Relaxed surfaces of Ac2TeSe (I41/amd)

Miller indices refer to the conventional cell with roughly a = 6.5 Å, c = 13.0 Å. A slab's termination, or an adsorbate's site, needn't be the most stable one. Unless it was free, the lattice is the bulk crystal's, which may come from another functional.

A (100) slab (16 Ac, 8 Se and 8 Te atoms), relaxed in r2SCAN+rVV10:
32
Lattice="6.5016 0 0 0 12.9337 0 0 0 25.5524" pbc="T T F"
Te 3.251 3.26 7.418
Te 0 12.907 7.418
Se 0 6.499 7.853
Se 3.251 9.668 7.853
Ac 0 3.308 8.147
Ac 3.251 6.535 8.134
Ac 0 9.632 8.134
Ac 3.251 12.86 8.147
Ac 0 0.109 10.856
Ac 3.251 3.124 10.856
Ac 0 6.366 11.064
Ac 3.251 9.802 11.064
Se 3.251 0.007 11.256
Se 0 3.226 11.256
Te 3.251 6.448 11.371
Te 0 9.719 11.371
Te 3.251 3.253 14.182
Te 0 12.914 14.182
Se 0 6.474 14.297
Se 3.251 9.693 14.297
Ac 0 3.335 14.488
Ac 3.251 12.832 14.488
Ac 3.251 6.576 14.697
Ac 0 9.591 14.697
Ac 0 0.068 17.418
Ac 3.251 3.165 17.418
Ac 0 6.393 17.405
Ac 3.251 9.774 17.405
Se 3.251 0.032 17.7
Se 0 3.201 17.7
Te 3.251 6.44 18.135
Te 0 9.727 18.135

A (100) slab with SeTe beyond the crystal's formula (30 Ac, 16 Se and 16 Te atoms), relaxed in r2SCAN+rVV10:
62
Lattice="12.9337 0 0 0 13.0032 0 0 0 25.5524" pbc="T T F"
Te 3.285 3.248 7.472
Te 12.899 6.502 7.538
Te 3.285 9.755 7.472
Te 12.827 0 7.592
Se 6.499 6.502 7.913
Se 6.362 0 7.989
Ac 6.57 3.159 8.109
Ac 12.874 3.23 8.131
Se 9.675 3.403 8.059
Ac 9.617 6.502 8.096
Se 9.675 9.6 8.059
Ac 6.57 9.844 8.109
Ac 12.874 9.773 8.131
Ac 3.22 0 8.182
Ac 3.299 6.502 8.19
Ac 3.092 3.261 10.929
Ac 3.092 9.743 10.929
Ac 0.111 0 10.959
Ac 0.142 6.502 11.016
Te 9.703 0 11.118
Se 3.233 0 11.235
Ac 6.361 0 11.151
Ac 9.765 3.235 11.227
Se 12.885 3.255 11.18
Se 3.249 6.502 11.242
Ac 6.374 6.502 11.15
Se 12.885 9.749 11.18
Ac 9.765 9.768 11.227
Te 6.425 3.252 11.31
Te 9.739 6.502 11.287
Te 6.425 9.751 11.31
Te 3.275 3.25 14.243
Te 3.275 9.754 14.243
Se 6.451 0 14.311
Te 12.895 0 14.266
Ac 12.869 3.267 14.326
Se 6.467 6.502 14.317
Ac 12.869 9.737 14.326
Ac 3.326 0 14.402
Se 9.749 3.247 14.372
Ac 3.339 6.502 14.401
Te 12.931 6.502 14.435
Se 9.749 9.756 14.372
Ac 9.558 0 14.537
Ac 6.608 3.241 14.624
Ac 9.59 6.502 14.593
Ac 6.608 9.762 14.624
Ac 6.401 0 17.363
Ac 3.13 3.343 17.444
Ac 9.76 3.271 17.422
Ac 6.48 6.502 17.371
Ac 3.13 9.66 17.444
Ac 9.76 9.732 17.422
Ac 0.083 0 17.457
Se 0.025 3.098 17.494
Se 0.025 9.905 17.494
Se 3.201 0 17.639
Se 3.339 6.502 17.564
Te 9.735 0 18.014
Te 9.807 6.502 17.961
Te 6.415 3.254 18.08
Te 6.415 9.75 18.08

A (100) slab with Se2Te2 beyond the crystal's formula (28 Ac, 16 Se and 16 Te atoms), relaxed in r2SCAN+rVV10:
60
Lattice="12.9337 0 0 0 13.0032 0 0 0 25.5524" pbc="T T F"
Te 3.284 3.257 7.553
Te 12.89 6.522 7.62
Te 12.9 0.032 7.683
Te 3.264 9.726 7.753
Ac 6.652 3.147 8.014
Se 9.73 3.513 8.045
Ac 9.507 6.636 8.01
Se 6.29 0.203 8.1
Se 6.434 6.265 8.061
Se 9.882 9.579 8.115
Ac 12.871 9.8 8.148
Ac 3.301 12.971 8.117
Ac 12.857 3.261 8.174
Ac 3.318 6.504 8.212
Te 9.724 0.031 11.022
Ac 3.059 3.28 11.023
Te 6.443 9.718 10.971
Ac 0.107 0.042 11.066
Ac 0.158 6.471 11.119
Se 3.264 12.998 11.145
Te 6.413 3.227 11.21
Ac 9.769 3.26 11.242
Se 12.869 3.258 11.195
Se 3.281 6.518 11.245
Te 9.752 6.531 11.189
Ac 3.147 9.742 11.175
Ac 9.735 9.805 11.173
Se 12.915 9.76 11.194
Ac 6.422 12.942 11.159
Ac 6.405 6.505 11.254
Ac 12.865 3.242 14.31
Te 3.287 3.275 14.342
Ac 3.296 13 14.299
Se 6.419 12.987 14.307
Ac 9.542 0.03 14.433
Se 9.765 3.244 14.357
Se 6.436 6.507 14.407
Ac 3.278 6.563 14.393
Se 9.719 9.744 14.359
Ac 12.899 9.7 14.379
Ac 6.554 9.762 14.377
Te 12.882 12.974 14.363
Ac 6.641 3.222 14.53
Ac 9.593 6.46 14.486
Te 12.91 6.471 14.531
Te 3.257 9.787 14.581
Ac 6.382 13.001 17.34
Ac 9.777 3.241 17.378
Ac 6.4 6.534 17.436
Ac 9.763 9.705 17.404
Se 12.752 9.926 17.438
Se 3.266 0.237 17.491
Se 12.904 2.989 17.508
Ac 3.048 3.355 17.538
Se 3.41 6.299 17.453
Ac 0.193 12.869 17.542
Te 6.436 9.779 17.8
Te 9.734 6.47 17.869
Te 9.744 12.983 17.933
Te 6.416 3.245 17.999

A (100) slab with Ac4Se4 beyond the crystal's formula (28 Ac, 16 Se and 12 Te atoms), relaxed in r2SCAN+rVV10:
56
Lattice="6.5016 0 0 0 25.8674 0 0 0 25.5524" pbc="T T F"
Te 0 12.964 7.427
Te 3.251 16.137 7.509
Se 0 6.644 7.822
Se 3.251 9.702 7.883
Se 0 19.348 7.926
Se 3.251 22.448 7.866
Ac 3.251 6.671 8.011
Ac 0 9.724 8.126
Ac 0 22.359 8.069
Ac 3.251 12.862 8.184
Ac 3.251 19.372 8.195
Ac 0 16.218 8.253
Ac 3.251 3.169 10.948
Ac 0 13.02 10.892
Ac 0 6.31 10.982
Ac 3.251 16.071 11
Ac 3.251 22.774 11.05
Ac 0 0.087 11.122
Se 0 3.193 11.083
Ac 3.251 9.814 11.069
Se 3.251 0.044 11.199
Te 3.251 6.491 11.233
Ac 0 19.308 11.163
Te 0 22.639 11.248
Te 0 9.683 11.347
Se 3.251 12.947 11.272
Se 0 16.154 11.355
Te 3.251 19.42 11.401
Te 3.251 3.214 14.151
Se 0 6.48 14.198
Te 0 12.951 14.206
Se 3.251 9.687 14.281
Te 3.251 16.143 14.319
Te 0 25.863 14.305
Ac 0 3.325 14.39
Ac 0 22.547 14.431
Se 3.251 22.59 14.353
Ac 3.251 12.82 14.483
Se 0 19.441 14.469
Ac 3.251 25.727 14.503
Ac 3.251 6.563 14.552
Ac 0 16.324 14.57
Ac 3.251 19.465 14.605
Ac 0 9.613 14.661
Ac 0 6.416 17.299
Ac 3.251 3.262 17.357
Ac 3.251 9.772 17.369
Ac 0 12.91 17.426
Ac 0 0.275 17.484
Ac 3.251 15.963 17.542
Se 0 3.286 17.626
Se 3.251 0.186 17.686
Se 3.251 12.932 17.669
Se 0 15.99 17.73
Te 3.251 6.497 18.043
Te 0 9.67 18.125

A (100) slab with Ac4Se2 beyond the crystal's formula (32 Ac, 16 Se and 14 Te atoms), relaxed in r2SCAN+rVV10:
62
Lattice="6.5016 0 0 0 25.8674 0 0 0 25.5524" pbc="T T F"
Te 0 12.883 7.413
Te 3.251 16.189 7.404
Te 0 25.846 7.377
Se 0 6.483 7.825
Se 0 19.434 7.85
Se 3.251 9.616 7.886
Se 3.251 22.603 7.863
Ac 3.251 6.448 8.149
Ac 0 9.595 8.124
Ac 3.251 12.847 8.14
Ac 0 16.223 8.141
Ac 3.251 19.461 8.131
Ac 0 22.588 8.116
Ac 0 3.29 8.221
Ac 3.251 25.805 8.17
Ac 0 0.117 10.842
Ac 3.251 3.143 10.789
Ac 0 13.045 10.853
Ac 3.251 16.05 10.851
Ac 0 6.349 11.045
Ac 3.251 9.791 11.074
Ac 0 19.283 11.06
Ac 3.251 22.741 11.068
Se 3.251 12.929 11.244
Se 3.251 0.005 11.269
Se 0 3.226 11.316
Se 0 16.153 11.254
Te 3.251 6.47 11.39
Te 0 9.714 11.366
Te 3.251 19.385 11.387
Te 0 22.647 11.363
Te 3.251 3.249 14.165
Te 0 12.919 14.186
Te 3.251 16.164 14.162
Se 0 19.408 14.237
Te 0 25.854 14.19
Se 0 6.481 14.299
Se 3.251 9.705 14.309
Se 3.251 22.629 14.283
Ac 0 3.351 14.493
Ac 3.251 12.843 14.479
Ac 0 16.285 14.507
Ac 3.251 25.76 14.484
Ac 3.251 6.584 14.701
Ac 0 9.588 14.7
Ac 0 22.517 14.71
Ac 3.251 19.491 14.764
Ac 0 19.344 17.332
Ac 0 0.046 17.437
Ac 3.251 3.172 17.421
Ac 0 6.411 17.411
Ac 3.251 9.787 17.412
Ac 0 13.039 17.428
Ac 3.251 16.185 17.403
Ac 3.251 22.697 17.383
Se 3.251 0.031 17.689
Se 0 3.2 17.703
Se 3.251 13.018 17.666
Se 0 16.151 17.727
Te 3.251 6.445 18.148
Te 0 9.751 18.139
Te 0 22.656 18.176

A (100) slab with Ac4Se4 beyond the crystal's formula (28 Ac, 16 Se and 12 Te atoms), relaxed in r2SCAN+rVV10:
56
Lattice="6.5016 0 0 0 25.8674 0 0 0 28.8032" pbc="T T F"
Se 0 6.625 8.044
Se 3.251 9.542 8.044
Ac 3.251 6.517 8.175
Ac 0 9.65 8.175
Te 3.251 19.404 10.638
Te 0 22.63 10.638
Se 0 16.173 11.048
Se 3.251 25.861 11.048
Ac 3.251 3.135 11.139
Ac 0 13.032 11.139
Se 0 3.125 11.226
Ac 0 6.246 11.18
Ac 3.251 9.921 11.18
Se 3.251 13.042 11.226
Ac 0 0.021 11.277
Ac 3.251 16.146 11.277
Te 3.251 6.54 11.368
Te 0 9.627 11.368
Ac 0 19.34 11.357
Ac 3.251 22.695 11.357
Ac 3.251 19.519 14.125
Ac 0 22.515 14.125
Te 3.251 3.267 14.348
Te 0 12.9 14.348
Ac 0 16.23 14.32
Ac 3.251 25.804 14.32
Se 0 6.433 14.367
Se 3.251 9.734 14.367
Se 0 19.366 14.436
Se 3.251 22.668 14.436
Ac 0 3.297 14.484
Ac 3.251 12.87 14.484
Te 3.251 16.201 14.455
Te 0 25.834 14.455
Ac 3.251 6.585 14.679
Ac 0 9.582 14.679
Ac 0 6.406 17.446
Ac 3.251 9.761 17.446
Te 3.251 19.474 17.436
Te 0 22.56 17.436
Ac 3.251 3.212 17.526
Ac 0 12.955 17.526
Se 3.251 0.108 17.577
Se 0 16.059 17.577
Ac 0 19.18 17.624
Ac 3.251 22.855 17.624
Ac 0 0.099 17.665
Ac 3.251 16.068 17.665
Se 0 3.24 17.755
Se 3.251 12.928 17.755
Te 3.251 6.471 18.165
Te 0 9.696 18.165
Ac 3.251 19.451 20.628
Ac 0 22.584 20.628
Se 0 19.559 20.76
Se 3.251 22.476 20.76
